Relaxed structures: MgPd5Te

In MgPd5Te, one Te atom in 4 was replaced by Cl, Se or I. All runs used one cell of 28 atoms, in which the atoms and the lattice relaxed.

MgPd5Te (P4/mmm), relaxed in HSE06:
{"group": "P4/mmm", "cell": {"a": 4.059, "c": 7.178}, "sites": [["Mg", "1a", 0, 0, 0], ["Pd", "1c", 0.5, 0.5, 0], ["Pd", "4i", 0, 0.5, 0.2671], ["Te", "1d", 0.5, 0.5, 0.5]]}

Cl substituting for Te in MgPd5Te (P4/mmm), 1 in 4, relaxed in r2SCAN:
{"group": "I4/mmm", "cell": {"a": 8.023, "c": 14.649}, "sites": [["Cl", "2b", 0, 0, 0.5], ["Mg", "8f", 0.25, 0.25, 0.25], ["Pd", "4d", 0, 0.5, 0.25], ["Pd", "4e", 0, 0, 0.249], ["Pd", "16n", 0, 0.2487, 0.38], ["Pd", "16n", 0, 0.2503, 0.1189], ["Te", "2a", 0, 0, 0], ["Te", "4c", 0, 0.5, 0]]}

Cl substituting for Te in MgPd5Te (P4/mmm), 1 in 4, relaxed in PBEsol:
{"group": "I4/mmm", "cell": {"a": 7.953, "c": 14.524}, "sites": [["Cl", "2b", 0, 0, 0.5], ["Mg", "8f", 0.25, 0.25, 0.25], ["Pd", "4d", 0, 0.5, 0.25], ["Pd", "4e", 0, 0, 0.2495], ["Pd", "16n", 0, 0.2479, 0.3818], ["Pd", "16n", 0, 0.2503, 0.1183], ["Te", "2a", 0, 0, 0], ["Te", "4c", 0, 0.5, 0]]}

Cl substituting for Te in MgPd5Te (P4/mmm), 1 in 4, relaxed in HSE06:
{"group": "I4/mmm", "cell": {"a": 8.095, "c": 14.324}, "sites": [["Cl", "2b", 0, 0, 0.5], ["Mg", "8f", 0.25, 0.25, 0.25], ["Pd", "4d", 0, 0.5, 0.25], ["Pd", "4e", 0, 0, 0.2487], ["Pd", "16n", 0, 0.2488, 0.3827], ["Pd", "16n", 0, 0.2503, 0.1166], ["Te", "2a", 0, 0, 0], ["Te", "4c", 0, 0.5, 0]]}

Se substituting for Te in MgPd5Te (P4/mmm), 1 in 4, relaxed in r2SCAN:
{"group": "I4/mmm", "cell": {"a": 8.043, "c": 14.497}, "sites": [["Mg", "8f", 0.25, 0.25, 0.25], ["Pd", "4d", 0, 0.5, 0.25], ["Pd", "4e", 0, 0, 0.2504], ["Pd", "16n", 0, 0.2465, 0.3843], ["Pd", "16n", 0, 0.2505, 0.1189], ["Se", "2b", 0, 0, 0.5], ["Te", "2a", 0, 0, 0], ["Te", "4c", 0, 0.5, 0]]}

Se substituting for Te in MgPd5Te (P4/mmm), 1 in 4, relaxed in PBEsol:
{"group": "I4/mmm", "cell": {"a": 7.987, "c": 14.359}, "sites": [["Mg", "8f", 0.25, 0.25, 0.25], ["Pd", "4d", 0, 0.5, 0.25], ["Pd", "4e", 0, 0, 0.2506], ["Pd", "16n", 0, 0.2461, 0.3855], ["Pd", "16n", 0, 0.2505, 0.1182], ["Se", "2b", 0, 0, 0.5], ["Te", "2a", 0, 0, 0], ["Te", "4c", 0, 0.5, 0]]}

Se substituting for Te in MgPd5Te (P4/mmm), 1 in 4, relaxed in HSE06:
{"group": "I4/mmm", "cell": {"a": 8.094, "c": 14.245}, "sites": [["Mg", "8f", 0.25, 0.25, 0.25], ["Pd", "4d", 0, 0.5, 0.25], ["Pd", "4e", 0, 0, 0.2503], ["Pd", "16n", 0, 0.2461, 0.3871], ["Pd", "16n", 0, 0.2506, 0.1165], ["Se", "2b", 0, 0, 0.5], ["Te", "2a", 0, 0, 0], ["Te", "4c", 0, 0.5, 0]]}

I substituting for Te in MgPd5Te (P4/mmm), 1 in 4, relaxed in r2SCAN:
{"group": "I4/mmm", "cell": {"a": 8.06, "c": 14.74}, "sites": [["I", "2b", 0, 0, 0.5], ["Mg", "8f", 0.25, 0.25, 0.25], ["Pd", "4d", 0, 0.5, 0.25], ["Pd", "4e", 0, 0, 0.2487], ["Pd", "16n", 0, 0.2498, 0.1191], ["Pd", "16n", 0, 0.2517, 0.3779], ["Te", "2a", 0, 0, 0], ["Te", "4c", 0, 0.5, 0]]}

I substituting for Te in MgPd5Te (P4/mmm), 1 in 4, relaxed in PBEsol:
{"group": "I4/mmm", "cell": {"a": 7.986, "c": 14.642}, "sites": [["I", "2b", 0, 0, 0.5], ["Mg", "8f", 0.25, 0.25, 0.25], ["Pd", "4d", 0, 0.5, 0.25], ["Pd", "4e", 0, 0, 0.2489], ["Pd", "16n", 0, 0.25, 0.1185], ["Pd", "16n", 0, 0.2512, 0.3792], ["Te", "2a", 0, 0, 0], ["Te", "4c", 0, 0.5, 0]]}

I substituting for Te in MgPd5Te (P4/mmm), 1 in 4, relaxed in HSE06:
{"group": "I4/mmm", "cell": {"a": 8.135, "c": 14.4}, "sites": [["I", "2b", 0, 0, 0.5], ["Mg", "8f", 0.25, 0.25, 0.25], ["Pd", "4d", 0, 0.5, 0.25], ["Pd", "4e", 0, 0, 0.2487], ["Pd", "16n", 0, 0.2498, 0.1167], ["Pd", "16n", 0, 0.2518, 0.3807], ["Te", "2a", 0, 0, 0], ["Te", "4c", 0, 0.5, 0]]}
